Relaxed structures from a DFT study of the reaction OH* + CF3COOH → O2CCF3* + H2O (surface group's replacement) on hydroxylated monoclinic HfO2(-111), with 2.3 terminal OH and 2.3 bridging OH per nm²

They can include metastable forms and reference structures, such as a clean host or a free molecule. Learned potentials proposed many of the starting structures, and made any amorphous part.

A slab (C2F3H11Hf36O79), relaxed in r2SCAN+rVV10 with the first 45 atoms held:
131
Lattice="11.8704 0 0 -4.9449 11.0328 0 0 0 30" pbc="T T F"
H 5.751 0.775 6.004
H 0.148 4.439 6
H 6.411 8.122 6.001
O 6.536 0.742 6.556
O 0.933 4.409 6.553
O 7.196 8.091 6.554
H 7.313 2.317 6.789
H 1.708 5.995 6.787
H -3.897 9.674 6.787
O 7.827 3.063 7.194
O 2.221 6.74 7.193
O -3.384 10.418 7.194
O 10.59 0.437 7.717
O 4.985 4.115 7.717
O -0.62 7.793 7.717
O 4.18 0.523 7.891
O -1.425 4.201 7.891
O 4.84 7.878 7.891
O 1.743 1.992 8.309
Hf 9.5 2.307 8.263
O 8.008 5.67 8.308
Hf 3.895 5.984 8.263
O 2.403 9.348 8.307
Hf -1.71 9.662 8.263
Hf 6.26 0.164 8.485
O 8.253 0.694 8.528
Hf 3.756 2.563 8.468
Hf 0.655 3.841 8.484
O 2.648 4.372 8.528
Hf -1.849 6.241 8.467
Hf 6.92 7.519 8.484
O -2.957 8.05 8.527
Hf 4.416 9.918 8.467
Hf 0.508 0.409 8.787
Hf 6.774 4.087 8.787
Hf 1.168 7.764 8.787
O 5.817 2.115 9.188
O 0.213 5.793 9.187
O 6.478 9.47 9.187
O -0.555 2.245 9.378
O 5.71 5.923 9.378
O 0.105 9.6 9.378
O 8.502 3.201 9.729
O 2.897 6.879 9.728
O -2.708 10.556 9.728
O 3.702 2.772 10.432
O -1.905 6.43 10.429
O 4.359 10.122 10.447
O 6.626 0.145 10.803
O 1.008 3.825 10.776
O 7.265 7.524 10.809
O 0.21 0.299 10.942
O 6.464 3.977 10.944
O 0.859 7.653 10.938
Hf 5.507 1.985 11.296
Hf -0.104 5.644 11.292
Hf 6.115 9.348 11.317
Hf -0.269 2.279 11.546
Hf 0.389 9.634 11.542
O 4.229 0.42 11.578
O -1.38 4.087 11.615
Hf 5.993 5.967 11.588
O 4.873 7.767 11.619
O 9.632 1.67 11.683
Hf 8.51 3.485 11.748
O 4.026 5.358 11.692
O -1.601 9.041 11.665
Hf -2.677 10.889 11.721
Hf 2.904 7.162 11.767
Hf 8.382 0.11 12.031
Hf 2.757 3.796 11.982
Hf -2.834 7.45 11.951
O 1.768 1.816 12.341
O 8.035 5.463 12.327
O 2.404 9.142 12.365
O 7.24 1.95 12.509
O 1.624 5.616 12.493
O -3.964 9.326 12.522
O 4.543 2.995 12.85
O -1.052 6.676 12.84
O 5.223 10.321 12.916
O -0.279 2.534 13.578
O 6.011 6.265 13.626
O 0.303 9.873 13.581
O 8.804 3.519 13.911
O 3.175 7.153 13.936
O -2.376 10.925 13.859
O -3.172 7.324 14.045
O 2.426 3.669 14.085
O 3.061 11.029 14.098
Hf 1.471 1.704 14.508
Hf 7.737 5.334 14.477
Hf 2.079 9.021 14.479
Hf -3.62 9.323 14.571
O -0.025 5.075 14.723
O 5.574 1.378 14.756
Hf 7.583 1.912 14.814
Hf 4.489 3.218 14.815
Hf 1.979 5.603 14.815
Hf -1.136 6.872 14.807
O 6.355 8.741 14.922
O 0.297 0.091 15.002
Hf -1.265 3.468 15.038
O 6.504 3.742 14.977
O 0.851 7.453 15.013
Hf 5.154 10.575 14.972
Hf -0.625 10.839 15.063
Hf 4.992 7.176 15.184
O 9.661 1.587 15.417
O 4.06 5.235 15.434
O 3.866 9.002 15.393
O -1.757 8.961 15.473
O 3.249 1.666 15.583
O -2.345 5.328 15.569
O 0.421 2.726 16.092
O 6.768 6.278 16.06
O 1.041 10.052 16.092
H 0.929 3.469 16.512
H 1.564 10.795 16.499
O 7.305 1.295 16.733
O 1.675 5.039 16.739
H 6.856 6.135 17.004
O 5.408 10.102 17.162
H 8.089 1.231 17.288
H 2.437 5.035 17.323
O 5.095 7.852 17.319
C 5.244 9.018 17.763
C 5.253 9.085 19.311
F 6.311 8.402 19.784
F 4.144 8.522 19.808
F 5.329 10.333 19.765
